Relaxed surfaces of NiIr2O6 (P321)

Miller indices refer to the conventional cell with roughly a = 8.7 Å, c = 4.3 Å. A slab's termination, or an adsorbate's site, needn't be the most stable one. Unless it was free, the lattice is the bulk crystal's, which may come from another functional.

A (11-21) slab (18 Ir, 9 Ni and 54 O atoms, net moment 4 μB), relaxed in RPBE with the first 30 atoms held:
81
Lattice="9.6526 0 0 -1.8484 9.474 0 0 0 23.4329" pbc="T T F"
O 5.726 4.388 10.137
O 1.942 7.599 10.228
O -0.153 1.144 10.346
O 4.665 0.681 10.688
O 0.901 3.643 10.734
O 6.776 6.852 10.823
Ni 8.788 2.856 10.981
Ni 1.138 9.194 11.009
O 6.971 2.151 11.191
O 3.211 5.088 11.215
O -0.581 8.321 11.294
Ir 6.464 0.226 11.456
Ir -1.015 6.387 11.456
Ir 2.63 3.193 11.607
O 8.031 4.508 11.687
O 4.26 7.734 11.758
O 2.136 1.263 11.867
Ir 6.176 3.791 11.966
Ir 2.538 6.787 11.966
Ir 0.357 0.433 12.123
O 0.777 5.924 12.235
O 4.444 2.846 12.343
O 6.364 9.099 12.27
Ni 5.956 7.23 12.529
O 1.761 8.449 12.712
O 9.222 2.17 12.753
O 5.428 5.399 12.837
O 7.712 6.798 13.205
O 5.776 0.535 13.296
O 1.832 3.554 13.414
O -0.116 5.112 7.245
O 5.617 8.215 7.315
O 8.691 1.081 7.547
O 0.962 7.568 7.481
Ni 6.961 0.437 7.848
O 4.88 4.434 7.772
Ni -0.686 6.756 7.899
O 3.102 9.266 8.006
O 1.152 2.661 8.126
O 7.12 5.935 8.181
O 6.039 2.13 8.338
Ir 6.609 4.026 8.443
Ir 2.551 7.348 8.423
Ir 0.588 0.864 8.564
O 2.276 5.313 8.58
O 7.982 8.337 8.661
Ir 4.254 1.388 8.932
Ir 0.542 4.342 8.865
Ir 6.166 7.513 8.984
O 8.416 3.489 9.135
O 4.358 6.711 9.105
O 2.456 0.458 9.22
Ni 3.964 4.821 9.394
O 3.434 2.996 9.737
O -0.233 6.02 9.688
O 5.351 9.238 9.697
O 6.632 3.117 13.798
O 2.895 6.037 13.827
O -0.889 9.289 13.869
Ni 4.986 2.134 14.138
Ni 1.114 5.286 14.141
O 5.201 7.483 14.313
O 3.26 1.261 14.452
Ir 8.444 2.567 14.491
O -0.738 4.526 14.575
Ir 4.65 5.53 14.606
Ir 0.978 8.808 14.569
O 0.331 6.914 14.836
O 8.069 0.654 15.026
Ir 8.015 6.273 15.046
Ir 4.43 9.214 15.006
O 4.154 3.652 15.064
Ir 2.279 2.866 15.167
O 2.75 8.386 15.33
O 0.49 2.041 15.477
O 6.337 5.406 15.491
Ni 0.23 0.078 15.668
O 5.662 1.382 15.715
O 1.689 4.522 15.808
O 7.596 7.786 16.033
O 0.138 9.255 16.226

A (11-21) slab (18 Ir, 9 Ni and 54 O atoms, net moment 4.9 μB), relaxed in RPBE with the first 42 atoms held:
81
Lattice="9.6526 0 0 -1.8484 9.474 0 0 0 23.4329" pbc="T T F"
O -0.116 5.112 5.995
O 5.617 8.215 6.065
O 0.962 7.568 6.231
O 8.691 1.081 6.297
O 4.88 4.434 6.522
Ni 6.961 0.437 6.598
Ni -0.686 6.756 6.649
O 3.102 9.266 6.756
O 1.152 2.661 6.876
O 7.12 5.935 6.931
O 6.039 2.13 7.088
Ir 6.609 4.026 7.193
Ir 2.551 7.348 7.173
Ir 0.588 0.864 7.314
O 2.276 5.313 7.33
O 7.982 8.337 7.411
Ir 0.542 4.342 7.615
Ir 4.254 1.388 7.682
Ir 6.166 7.513 7.734
O 8.416 3.489 7.885
O 4.358 6.711 7.855
O 2.456 0.458 7.97
Ni 3.964 4.821 8.144
O -0.233 6.02 8.438
O 5.351 9.238 8.447
O 3.434 2.996 8.487
O 5.726 4.388 8.887
O 1.942 7.599 8.978
O -0.153 1.144 9.096
O 4.665 0.681 9.438
O 0.901 3.643 9.484
O 6.776 6.852 9.573
Ni 8.788 2.856 9.731
Ni 1.138 9.194 9.759
O 6.971 2.151 9.941
O 3.211 5.088 9.965
O -0.581 8.321 10.044
Ir 6.464 0.226 10.206
Ir -1.015 6.387 10.206
Ir 2.63 3.193 10.357
O 8.031 4.508 10.437
O 4.26 7.734 10.508
O 2.15 1.267 10.599
Ir 6.186 3.784 10.732
Ir 2.536 6.77 10.743
Ir 0.375 0.408 10.88
O 0.749 5.948 11.056
O 6.346 9.114 11.083
O 4.428 2.904 11.159
Ni 5.946 7.255 11.273
O -0.402 2.156 11.508
O 5.39 5.439 11.501
O 1.74 8.421 11.491
O 5.734 0.611 12.01
O 7.698 6.814 11.953
O 1.788 3.62 12.108
O 6.631 3.147 12.561
O 2.888 6.054 12.591
O -0.888 9.279 12.626
Ni 4.967 2.175 12.901
Ni 1.092 5.32 12.908
O 5.188 7.51 13.045
O 3.238 1.286 13.19
Ir 8.442 2.586 13.231
O -0.753 4.545 13.33
Ir 4.649 5.553 13.327
Ir 0.975 8.824 13.333
O 0.327 6.93 13.635
Ir 4.415 9.252 13.725
O 8.055 0.68 13.758
O 4.133 3.692 13.806
Ir 8.006 6.298 13.799
Ir 2.252 2.898 13.879
O 2.749 8.413 14.073
O 0.485 2.058 14.206
O 6.328 5.43 14.21
Ni 0.22 0.099 14.417
O 5.646 1.407 14.458
O 1.66 4.541 14.544
O 7.584 7.807 14.787
O 0.129 9.282 14.984

A (11-21) slab (18 Ir, 9 Ni and 54 O atoms, net moment 4.5 μB), relaxed in RPBE with the first 41 atoms held:
81
Lattice="9.6526 0 0 -1.8484 9.474 0 0 0 23.4329" pbc="T T F"
O 0.138 9.255 5.956
O 7.596 7.786 6.15
O 1.689 4.522 6.375
Ni 0.23 0.078 6.515
O 5.662 1.382 6.468
O 0.49 2.041 6.706
O 6.337 5.406 6.691
O 2.75 8.386 6.853
Ir 2.279 2.866 7.016
O 4.154 3.652 7.118
Ir 8.015 6.273 7.137
O 8.069 0.654 7.157
Ir 4.43 9.214 7.177
O 0.331 6.914 7.347
O -0.738 4.526 7.608
Ir 4.65 5.53 7.577
Ir 0.978 8.808 7.614
O 3.26 1.261 7.731
Ir 8.444 2.567 7.692
O 5.201 7.483 7.87
Ni 4.986 2.134 8.045
Ni 1.114 5.286 8.042
O -0.889 9.289 8.314
O 6.632 3.117 8.385
O 2.895 6.037 8.356
O 1.832 3.554 8.769
O 5.776 0.535 8.887
O 7.712 6.798 8.978
O 5.428 5.399 9.346
O 9.222 2.17 9.43
O 1.761 8.449 9.471
Ni 5.956 7.23 9.654
O 4.444 2.846 9.84
O 0.777 5.924 9.947
O 6.364 9.099 9.913
Ir 0.357 0.433 10.06
Ir 6.176 3.791 10.217
Ir 2.538 6.787 10.217
O 2.136 1.263 10.316
O 4.26 7.734 10.425
O 8.031 4.508 10.496
Ir 2.636 3.184 10.587
Ir 6.492 0.215 10.734
Ir -1 6.385 10.733
O -0.588 8.337 10.92
O 3.164 5.094 11.009
O 6.966 2.164 11.054
Ni 8.778 2.873 11.226
Ni 1.124 9.212 11.181
O 6.805 6.87 11.39
O 4.66 0.673 11.479
O 0.896 3.626 11.482
O -0.213 1.159 11.831
O 1.898 7.601 11.934
O 5.658 4.461 12.001
O 3.422 2.998 12.449
O -0.232 6.024 12.504
O 5.349 9.236 12.495
Ni 3.93 4.836 12.792
O 2.434 0.472 12.961
O 8.392 3.501 13.056
O 4.337 6.73 13.072
Ir 4.242 1.392 13.238
Ir 6.157 7.517 13.207
Ir 0.531 4.346 13.338
O 7.965 8.346 13.536
Ir 0.565 0.876 13.617
O 2.265 5.32 13.629
Ir 6.573 4.041 13.709
Ir 2.53 7.366 13.748
O 6.017 2.144 13.817
O 7.098 5.938 14.002
O 1.136 2.666 14.075
O 3.085 9.275 14.165
Ni 6.941 0.448 14.333
Ni -0.699 6.767 14.291
O 4.855 4.445 14.395
O 8.67 1.097 14.635
O 0.948 7.587 14.698
O -0.135 5.13 14.943
O 5.6 8.225 14.871

A (11-21) slab with H added as an adsorbate (1 H, 18 Ir, 9 Ni and 54 O atoms, net moment 5 μB), relaxed in RPBE with the first 41 atoms held:
82
Lattice="9.6526 0 0 -1.8484 9.474 0 0 0 23.4329" pbc="T T F"
O 0.138 9.255 5.956
O 7.596 7.786 6.15
O 1.689 4.522 6.375
Ni 0.23 0.078 6.515
O 5.662 1.382 6.468
O 0.49 2.041 6.706
O 6.337 5.406 6.691
O 2.75 8.386 6.853
Ir 2.279 2.866 7.016
O 4.154 3.652 7.118
Ir 8.015 6.273 7.137
O 8.069 0.654 7.157
Ir 4.43 9.214 7.177
O 0.331 6.914 7.347
O -0.738 4.526 7.608
Ir 4.65 5.53 7.577
Ir 0.978 8.808 7.614
O 3.26 1.261 7.731
Ir 8.444 2.567 7.692
O 5.201 7.483 7.87
Ni 4.986 2.134 8.045
Ni 1.114 5.286 8.042
O -0.889 9.289 8.314
O 6.632 3.117 8.385
O 2.895 6.037 8.356
O 1.832 3.554 8.769
O 5.776 0.535 8.887
O 7.712 6.798 8.978
O 5.428 5.399 9.346
O 9.222 2.17 9.43
O 1.761 8.449 9.471
Ni 5.956 7.23 9.654
O 4.444 2.846 9.84
O 0.777 5.924 9.947
O 6.364 9.099 9.913
Ir 0.357 0.433 10.06
Ir 6.176 3.791 10.217
Ir 2.538 6.787 10.217
O 2.136 1.263 10.316
O 4.26 7.734 10.425
O 8.031 4.508 10.496
Ir 2.641 3.187 10.588
Ir 6.493 0.213 10.732
Ir -0.997 6.384 10.738
O -0.589 8.338 10.927
O 3.164 5.096 11.013
O 6.964 2.164 11.056
Ni 8.768 2.873 11.219
Ni 1.124 9.21 11.179
O 6.807 6.867 11.389
O 4.659 0.672 11.475
O 0.884 3.639 11.453
O -0.217 1.165 11.826
O 1.891 7.599 11.934
O 5.655 4.454 12.001
O 3.417 3.004 12.454
O -0.219 6.008 12.535
O 5.354 9.237 12.491
Ni 3.935 4.843 12.794
O 2.44 0.472 12.955
O 8.402 3.52 13.042
O 4.345 6.734 13.061
Ir 4.247 1.4 13.235
Ir 6.16 7.518 13.201
Ir 0.557 4.342 13.287
O 7.965 8.358 13.517
Ir 0.568 0.885 13.605
O 2.279 5.319 13.644
Ir 6.577 4.047 13.704
Ir 2.558 7.393 13.749
O 6.024 2.147 13.818
O 7.096 5.934 14.003
O 1.118 2.677 14.061
O 3.105 9.283 14.154
Ni 6.953 0.456 14.329
Ni -0.695 6.827 14.264
O 4.854 4.441 14.395
O 8.673 1.098 14.634
O 0.997 7.579 14.733
O 5.603 8.229 14.868
O -0.089 5.103 15.092
H 0.7 5.276 15.638

A (11-21) slab with H added as an adsorbate (1 H, 18 Ir, 9 Ni and 54 O atoms, net moment 4.8 μB), relaxed in RPBE with the first 42 atoms held:
82
Lattice="9.6526 0 0 -1.8484 9.474 0 0 0 23.4329" pbc="T T F"
O -0.116 5.112 5.995
O 5.617 8.215 6.065
O 0.962 7.568 6.231
O 8.691 1.081 6.297
O 4.88 4.434 6.522
Ni 6.961 0.437 6.598
Ni -0.686 6.756 6.649
O 3.102 9.266 6.756
O 1.152 2.661 6.876
O 7.12 5.935 6.931
O 6.039 2.13 7.088
Ir 6.609 4.026 7.193
Ir 2.551 7.348 7.173
Ir 0.588 0.864 7.314
O 2.276 5.313 7.33
O 7.982 8.337 7.411
Ir 0.542 4.342 7.615
Ir 4.254 1.388 7.682
Ir 6.166 7.513 7.734
O 8.416 3.489 7.885
O 4.358 6.711 7.855
O 2.456 0.458 7.97
Ni 3.964 4.821 8.144
O -0.233 6.02 8.438
O 5.351 9.238 8.447
O 3.434 2.996 8.487
O 5.726 4.388 8.887
O 1.942 7.599 8.978
O -0.153 1.144 9.096
O 4.665 0.681 9.438
O 0.901 3.643 9.484
O 6.776 6.852 9.573
Ni 8.788 2.856 9.731
Ni 1.138 9.194 9.759
O 6.971 2.151 9.941
O 3.211 5.088 9.965
O -0.581 8.321 10.044
Ir 6.464 0.226 10.206
Ir -1.015 6.387 10.206
Ir 2.63 3.193 10.357
O 8.031 4.508 10.437
O 4.26 7.734 10.508
O 2.158 1.265 10.61
Ir 6.185 3.784 10.731
Ir 2.534 6.764 10.74
Ir 0.379 0.407 10.884
O 0.745 5.954 11.06
O 6.347 9.115 11.086
O 4.425 2.904 11.163
Ni 5.949 7.255 11.272
O -0.393 2.157 11.503
O 5.394 5.439 11.502
O 1.757 8.435 11.473
O 5.718 0.606 12.005
O 7.704 6.83 11.954
O 1.792 3.625 12.112
O 6.63 3.144 12.555
O 2.88 6.054 12.59
O -0.85 9.28 12.644
Ni 4.966 2.171 12.908
Ni 1.088 5.318 12.911
O 5.197 7.506 13.047
Ir 8.441 2.591 13.218
O 3.248 1.274 13.256
O -0.751 4.546 13.327
Ir 4.643 5.547 13.324
Ir 1.001 8.79 13.28
O 8.059 0.679 13.721
O 0.347 6.923 13.66
Ir 4.424 9.245 13.717
O 4.137 3.689 13.816
Ir 7.989 6.279 13.801
Ir 2.254 2.898 13.88
O 2.755 8.41 14.061
O 0.484 2.071 14.204
O 6.327 5.407 14.203
Ni 0.168 0.102 14.388
O 5.674 1.404 14.459
O 1.671 4.554 14.533
O 7.609 7.783 14.809
O 0.175 9.298 15.113
H 0.177 8.49 15.66

A (11-21) slab with O added as an adsorbate (18 Ir, 9 Ni and 55 O atoms, net moment 4.8 μB), relaxed in RPBE with the first 42 atoms held:
82
Lattice="9.6526 0 0 -1.8484 9.474 0 0 0 23.4329" pbc="T T F"
O -0.116 5.112 5.995
O 5.617 8.215 6.065
O 0.962 7.568 6.231
O 8.691 1.081 6.297
O 4.88 4.434 6.522
Ni 6.961 0.437 6.598
Ni -0.686 6.756 6.649
O 3.102 9.266 6.756
O 1.152 2.661 6.876
O 7.12 5.935 6.931
O 6.039 2.13 7.088
Ir 6.609 4.026 7.193
Ir 2.551 7.348 7.173
Ir 0.588 0.864 7.314
O 2.276 5.313 7.33
O 7.982 8.337 7.411
Ir 0.542 4.342 7.615
Ir 4.254 1.388 7.682
Ir 6.166 7.513 7.734
O 8.416 3.489 7.885
O 4.358 6.711 7.855
O 2.456 0.458 7.97
Ni 3.964 4.821 8.144
O -0.233 6.02 8.438
O 5.351 9.238 8.447
O 3.434 2.996 8.487
O 5.726 4.388 8.887
O 1.942 7.599 8.978
O -0.153 1.144 9.096
O 4.665 0.681 9.438
O 0.901 3.643 9.484
O 6.776 6.852 9.573
Ni 8.788 2.856 9.731
Ni 1.138 9.194 9.759
O 6.971 2.151 9.941
O 3.211 5.088 9.965
O -0.581 8.321 10.044
Ir 6.464 0.226 10.206
Ir -1.015 6.387 10.206
Ir 2.63 3.193 10.357
O 8.031 4.508 10.437
O 4.26 7.734 10.508
O 2.143 1.263 10.581
Ir 6.19 3.785 10.731
Ir 2.539 6.766 10.733
Ir 0.374 0.411 10.877
O 0.758 5.928 11.041
O 4.437 2.897 11.144
O 6.347 9.116 11.082
Ni 5.946 7.255 11.273
O -0.384 2.17 11.506
O 5.393 5.437 11.501
O 1.748 8.422 11.481
O 7.699 6.815 11.947
O 5.729 0.605 12.009
O 1.883 3.564 12.179
O 6.646 3.129 12.552
O 2.896 6.043 12.572
O -0.888 9.288 12.624
Ni 4.966 2.168 12.885
Ni 1.117 5.255 12.85
O 5.187 7.499 13.047
O 3.229 1.309 13.131
Ir 8.454 2.574 13.224
O -0.734 4.53 13.286
Ir 4.655 5.553 13.327
Ir 0.973 8.811 13.321
O 0.342 6.882 13.586
Ir 4.408 9.244 13.725
O 8.051 0.67 13.756
O 4.177 3.683 13.81
Ir 8.028 6.279 13.777
Ir 2.31 2.873 14.08
O 2.742 8.407 14.066
O 6.349 5.413 14.187
O 0.442 2.066 14.261
Ni 0.217 0.099 14.416
O 5.629 1.395 14.444
O 1.705 4.62 14.497
O 7.614 7.782 14.77
O 0.127 9.196 14.967
O 2.659 2.251 15.696

A (11-21) slab with O added as an adsorbate (18 Ir, 9 Ni and 55 O atoms, net moment 2.1 μB), relaxed in RPBE with the first 41 atoms held:
82
Lattice="9.6526 0 0 -1.8484 9.474 0 0 0 23.4329" pbc="T T F"
O 0.138 9.255 5.956
O 7.596 7.786 6.15
O 1.689 4.522 6.375
Ni 0.23 0.078 6.515
O 5.662 1.382 6.468
O 0.49 2.041 6.706
O 6.337 5.406 6.691
O 2.75 8.386 6.853
Ir 2.279 2.866 7.016
O 4.154 3.652 7.118
Ir 8.015 6.273 7.137
O 8.069 0.654 7.157
Ir 4.43 9.214 7.177
O 0.331 6.914 7.347
O -0.738 4.526 7.608
Ir 4.65 5.53 7.577
Ir 0.978 8.808 7.614
O 3.26 1.261 7.731
Ir 8.444 2.567 7.692
O 5.201 7.483 7.87
Ni 4.986 2.134 8.045
Ni 1.114 5.286 8.042
O -0.889 9.289 8.314
O 6.632 3.117 8.385
O 2.895 6.037 8.356
O 1.832 3.554 8.769
O 5.776 0.535 8.887
O 7.712 6.798 8.978
O 5.428 5.399 9.346
O 9.222 2.17 9.43
O 1.761 8.449 9.471
Ni 5.956 7.23 9.654
O 4.444 2.846 9.84
O 0.777 5.924 9.947
O 6.364 9.099 9.913
Ir 0.357 0.433 10.06
Ir 6.176 3.791 10.217
Ir 2.538 6.787 10.217
O 2.136 1.263 10.316
O 4.26 7.734 10.425
O 8.031 4.508 10.496
Ir 2.645 3.188 10.588
Ir 6.488 0.212 10.729
Ir -1.001 6.38 10.732
O -0.588 8.333 10.913
O 6.965 2.147 11.024
O 3.198 5.091 10.995
Ni 8.773 2.874 11.224
Ni 1.12 9.213 11.177
O 6.807 6.856 11.395
O 4.653 0.675 11.468
O 0.917 3.616 11.489
O -0.202 1.155 11.831
O 1.909 7.608 11.928
O 5.73 4.36 12.063
O 3.439 3.001 12.447
O -0.219 6.034 12.505
O 5.354 9.234 12.489
Ni 3.996 4.827 12.758
O 2.445 0.484 12.948
O 8.411 3.518 13.045
O 4.365 6.724 13.047
Ir 4.253 1.388 13.228
Ir 6.17 7.526 13.198
Ir 0.543 4.359 13.333
O 7.98 8.36 13.526
Ir 0.569 0.885 13.62
O 2.306 5.321 13.581
Ir 2.554 7.355 13.732
O 6.009 2.107 13.853
Ir 6.607 4.039 13.924
O 1.131 2.67 14.078
O 7.118 5.986 14.056
O 3.098 9.265 14.147
Ni 6.947 0.448 14.338
Ni -0.691 6.775 14.29
O 4.814 4.445 14.403
O 8.68 1.082 14.64
O 0.979 7.584 14.686
O -0.036 5.17 14.943
O 5.607 8.228 14.863
O 7.273 3.755 15.554

A (11-21) slab (24 Ir, 12 Ni and 72 O atoms, net moment 7.7 μB), relaxed in r2SCAN with the first 43 atoms held:
108
Lattice="9.5278 0 0 -1.8828 9.3399 0 0 0 26.3062" pbc="T T F"
Ni 1.014 8.998 10.962
O 6.798 2.04 11.116
O 3.09 4.942 11.149
O -0.675 8.114 11.259
Ir 6.318 0.14 11.394
Ir -1.111 6.221 11.394
Ir 2.514 3.072 11.535
O 7.83 4.375 11.588
O 4.101 7.535 11.683
O 2.04 1.17 11.81
Ir 6.005 3.654 11.893
Ir 2.395 6.609 11.893
Ir 0.281 0.343 12.046
O 0.657 5.744 12.145
O 6.155 8.876 12.203
O 4.284 2.744 12.278
Ni 5.762 7.04 12.446
O 1.624 8.248 12.635
O 8.985 2.039 12.67
O 5.246 5.241 12.739
O 7.485 6.62 13.111
O 5.647 0.449 13.195
O 1.697 3.397 13.308
O 6.468 2.96 13.664
O 2.741 5.838 13.689
O -1.031 9.024 13.793
Ni 0.983 5.081 13.931
Ni 4.817 2.005 13.979
O -0.809 4.387 14.134
O 5.01 7.289 14.167
O 3.128 1.12 14.276
Ir 8.239 2.486 14.411
Ir 0.809 8.568 14.411
Ir 4.435 5.418 14.552
O 0.223 6.721 14.606
O 7.905 0.542 14.701
O 3.961 3.516 14.827
Ir 7.926 6 14.91
Ir 4.316 8.956 14.91
Ir 2.202 2.69 15.063
O 0.431 1.883 15.221
O 2.578 8.09 15.163
O 6.204 5.09 15.296
O -0.208 4.979 7.251
O 5.437 8.039 7.322
O 0.83 7.422 7.519
O 8.496 1.027 7.59
O 4.708 4.324 7.805
Ni 6.774 0.383 7.887
Ni -0.79 6.615 7.925
O 2.97 9.073 8.029
O 1.092 2.551 8.124
O 6.947 5.799 8.194
O 5.89 2.053 8.389
Ir 2.416 7.183 8.43
Ir 6.426 3.922 8.468
Ir 0.523 0.782 8.557
O 2.155 5.177 8.583
O 7.78 8.168 8.657
Ir 0.446 4.217 8.823
Ir 4.127 1.312 8.924
Ir 5.986 7.347 8.958
O 8.223 3.376 9.116
O 4.191 6.552 9.116
O 2.352 0.407 9.217
Ni 3.81 4.701 9.384
O 3.321 2.894 9.71
O -0.298 5.866 9.653
O 5.162 9.023 9.671
O 5.51 4.318 10.135
O 1.791 7.425 10.206
O 9.252 1.028 10.297
O 0.834 3.475 10.648
O 4.539 0.606 10.657
O 6.602 6.694 10.743
Ni 8.595 2.746 10.916
Ni 0.032 0.07 15.458
O 5.403 1.23 15.664
O 1.389 4.381 15.695
O 7.164 7.616 15.692
O -0.118 8.99 16.13
O 7.521 2.851 16.177
O 3.566 5.787 16.271
O 8.364 5.333 16.701
O 4.675 8.18 16.705
O 2.797 2.07 16.782
Ni 6.735 4.383 17.017
Ni 2.886 7.478 17.035
O 8.801 0.307 17.193
O 5.049 3.513 17.324
Ir 0.614 4.8 17.385
O 1.066 6.726 17.421
Ir 4.61 1.603 17.476
Ir 6.401 7.716 17.465
O 2.104 9.093 17.72
Ir 8.012 2.011 17.857
O 0.256 2.906 17.865
O 5.913 5.866 17.896
Ir 0.186 8.446 17.934
Ir 4.053 5.087 18.007
O 6.356 1.185 18.196
O 2.299 4.26 18.339
O -1.475 7.582 18.353
Ni 2.03 2.36 18.515
O 7.394 3.636 18.563
O 3.477 6.678 18.7
O 1.585 0.613 18.867
O 3.77 2.07 19.09

A (10-10) slab (12 Ir, 6 Ni and 36 O atoms, net moment 4.9 μB), relaxed in r2SCAN:
54
Lattice="4.2779 0 0 0 8.5134 0 0 0 28.5029" pbc="T T F"
O 2.853 1.572 7.243
O 3.314 7.248 7.216
O 3.107 4.393 7.324
Ni 2.188 0.001 8.056
Ir 4.1 5.83 8.051
Ir 2.188 2.97 8.236
O 1.186 7.031 8.816
O 1.06 1.355 8.882
O 0.948 4.317 8.899
O 3.203 8.362 9.713
O 3.213 2.804 9.848
O 3.267 5.585 9.79
Ir 0.005 1.261 10.533
Ni 0.031 4.232 10.578
Ir 2.132 6.96 10.563
O 1.025 2.797 11.291
O 1.037 5.598 11.446
O 1.062 8.359 11.395
O 3.161 1.353 12.155
O 3.279 4.299 12.184
O 3.147 7.065 12.273
Ir 2.143 2.887 12.894
Ni 2.114 8.501 13.025
Ir 0.002 5.729 13.138
O 1.069 1.464 13.7
O 1.134 4.309 13.849
O 1.072 7.173 13.964
O 3.206 2.917 14.539
O 3.144 0.052 14.654
O 3.209 5.721 14.802
Ir 4.276 1.472 15.364
Ni 2.164 4.244 15.478
Ir 2.135 7.144 15.609
O 1.131 2.808 16.23
O 0.999 0.043 16.319
O 1.116 5.609 16.348
O 3.241 1.341 17.057
O 3.216 4.103 17.108
O 3.253 7.054 17.212
Ir 2.146 2.703 17.939
Ni 4.247 8.488 17.925
Ir 4.273 5.518 17.97
O 1.011 1.329 18.713
O 1.065 7.061 18.655
O 1.075 4.106 18.79
O 3.33 0.061 19.604
O 3.218 5.612 19.621
O 3.092 2.774 19.687
Ir 2.09 7.227 20.267
Ni 2.089 4.258 20.447
Ir 0.177 1.573 20.452
O 1.171 0.137 21.179
O 0.964 2.991 21.287
O 1.425 5.829 21.26

A (11-21) slab (24 Ir, 12 Ni and 72 O atoms, net moment 8.6 μB), relaxed in r2SCAN with the first 47 atoms held:
108
Lattice="9.5278 0 0 -1.8828 9.3399 0 0 0 26.0168" pbc="T T F"
O 0.743 7.607 10.73
O 8.427 1.145 10.755
O 4.655 4.33 10.859
Ni 6.669 0.388 10.997
Ni -0.907 6.652 11.045
O 1.169 2.596 11.233
O 2.994 9.034 11.2
O 6.932 5.767 11.342
Ir 6.496 3.874 11.477
Ir 2.514 7.133 11.477
Ir 0.594 0.725 11.618
O 5.909 2.028 11.672
O 2.181 5.188 11.767
O 7.765 8.163 11.893
Ir 4.085 1.307 11.976
Ir 0.474 4.262 11.976
Ir 6.005 7.337 12.129
O 8.264 3.397 12.229
O 4.234 6.53 12.287
O 2.363 0.397 12.362
Ni 3.842 4.693 12.53
O -0.297 5.901 12.719
O 3.325 2.895 12.822
O 5.182 9.032 12.753
O 5.564 4.273 13.195
O 1.843 7.443 13.278
O 9.304 1.05 13.392
O 4.547 0.614 13.747
O 0.82 3.492 13.773
O 6.576 6.677 13.876
Ni 8.59 2.735 14.015
Ni 1.014 8.998 14.063
O 6.798 2.04 14.217
O 3.09 4.942 14.25
O -0.675 8.114 14.359
Ir 6.318 0.14 14.495
Ir -1.111 6.221 14.495
Ir 2.514 3.072 14.635
O 7.83 4.375 14.689
O 4.101 7.535 14.784
O 2.04 1.17 14.911
Ir 6.005 3.654 14.993
Ir 2.395 6.609 14.993
Ir 0.281 0.343 15.146
O 0.657 5.744 15.246
O 6.155 8.876 15.304
O 4.284 2.744 15.379
O 7.389 2.628 7.339
O -0.401 8.784 7.313
O 3.489 5.685 7.43
O 8.456 5.073 7.607
O 4.645 8.024 7.686
O 2.797 1.973 7.888
Ni 6.797 4.272 8.013
Ni 2.958 7.348 8.001
O 8.632 0.213 8.211
O 1.097 6.68 8.189
O 5.008 3.435 8.315
Ir 0.494 4.803 8.529
O 2.075 9.01 8.497
Ir 4.489 1.556 8.564
Ir 6.214 7.771 8.644
O 0.217 2.82 8.659
O 5.831 5.807 8.748
Ir 8.035 1.873 8.915
Ir 0.23 8.299 8.871
Ir 4.053 4.982 9.061
O 6.287 1.013 9.21
O 2.267 4.181 9.201
O 8.031 7.361 9.309
Ni 1.88 2.331 9.468
O 7.292 3.518 9.736
O 1.386 0.529 9.807
O 3.275 6.671 9.782
O 3.588 1.968 10.226
O -0.151 5.055 10.291
O 5.437 8.017 10.383
Ni 5.763 7.062 15.549
O 1.631 8.263 15.709
O 9.009 2.041 15.766
O 5.249 5.272 15.784
O 7.502 6.647 16.228
O 5.57 0.495 16.256
O 1.637 3.443 16.354
O 6.445 2.993 16.777
O 2.753 5.837 16.789
O -0.955 9.03 16.863
Ni 4.805 2.032 17.123
Ni 0.97 5.117 17.104
O 5.013 7.304 17.298
Ir 8.222 2.457 17.449
O -0.845 4.362 17.492
Ir 0.846 8.51 17.472
O 3.125 1.117 17.564
Ir 4.483 5.366 17.556
O 0.227 6.706 17.845
O 7.845 0.578 17.873
Ir 4.205 9.002 17.939
O 3.986 3.52 18
Ir 7.808 6.058 18.03
Ir 2.129 2.738 18.097
O 2.541 8.183 18.289
O 0.389 1.888 18.411
O 6.151 5.232 18.438
Ni -1.862 9.307 18.46
O 5.513 1.289 18.665
O 1.545 4.349 18.752
O 7.517 7.586 19.011

A (11-20) slab (18 Ir, 9 Ni and 54 O atoms, net moment 6 μB), relaxed in r2SCAN with the first 36 atoms held:
81
Lattice="4.2779 0 0 0 14.7456 0 0 0 27.3182" pbc="T T F"
O 3.139 4.085 11.408
O 1.012 5.774 11.417
O 3.266 8.972 11.417
O 1.139 10.661 11.408
Ni 2.105 2.458 11.486
Ni 0 7.373 11.486
Ni 2.173 12.288 11.486
O 1.062 0.838 11.645
O 3.216 13.908 11.645
O 1.062 3.405 12.809
Ir 2.139 5.04 12.833
Ir 2.139 9.706 12.833
O 3.216 11.341 12.809
O 3.139 1.711 12.934
O 3.266 6.633 12.905
O 1.012 8.112 12.905
O 1.139 13.034 12.934
Ir 2.139 0 13.049
Ir 0 2.572 14.257
O 3.216 4.243 14.261
O 1.062 10.503 14.261
Ir 0 12.173 14.257
O 1.012 0.859 14.392
O 1.139 5.796 14.372
O 3.139 8.95 14.372
O 3.266 13.886 14.392
Ir 0 7.373 14.456
Ni 0 0 15.743
O 3.266 1.599 15.673
O 1.139 3.288 15.665
Ni 2.173 4.915 15.743
Ni 2.105 9.83 15.743
O 3.139 11.458 15.665
O 1.012 13.147 15.673
O 3.216 6.535 15.902
O 1.062 8.211 15.902
O 3.162 1.437 7.164
O 1.116 13.309 7.164
Ni 0 0 7.321
O 3.291 3.924 8.515
O 0.987 10.822 8.515
Ir 2.33 2.325 8.557
Ir 1.948 12.421 8.557
O 1.022 0.822 8.696
O 1.103 5.809 8.688
O 3.175 8.937 8.688
O 3.256 13.923 8.696
Ir 2.139 7.373 8.935
Ir 0.046 4.778 9.945
Ir 4.232 9.968 9.945
O 1.178 3.175 9.964
O 3.1 11.571 9.964
Ir 0 0 10.188
O 3.154 1.591 10.168
O 3.258 6.444 10.159
O 1.02 8.301 10.159
O 1.124 13.154 10.168
O 3.249 3.932 16.985
O 1.029 10.813 16.985
Ir 2.124 2.325 17.072
Ir 2.154 12.421 17.072
O 0.991 0.75 17.167
O 3.287 13.996 17.167
O 1.113 5.671 17.259
O 3.165 9.074 17.259
Ir 2.139 7.373 17.356
O 1.047 3.202 18.453
Ir 4.098 4.802 18.499
Ir 0.18 9.943 18.499
O 3.231 11.544 18.453
O 3.145 1.571 18.6
O 1.133 13.174 18.6
O 3.251 6.462 18.65
O 1.026 8.283 18.65
Ir 0 0 18.779
Ni 2.053 2.449 19.863
O 3.189 3.96 19.88
O 1.089 10.786 19.88
Ni 2.224 12.297 19.863
O 0.984 0.94 20.073
O 3.294 13.805 20.073
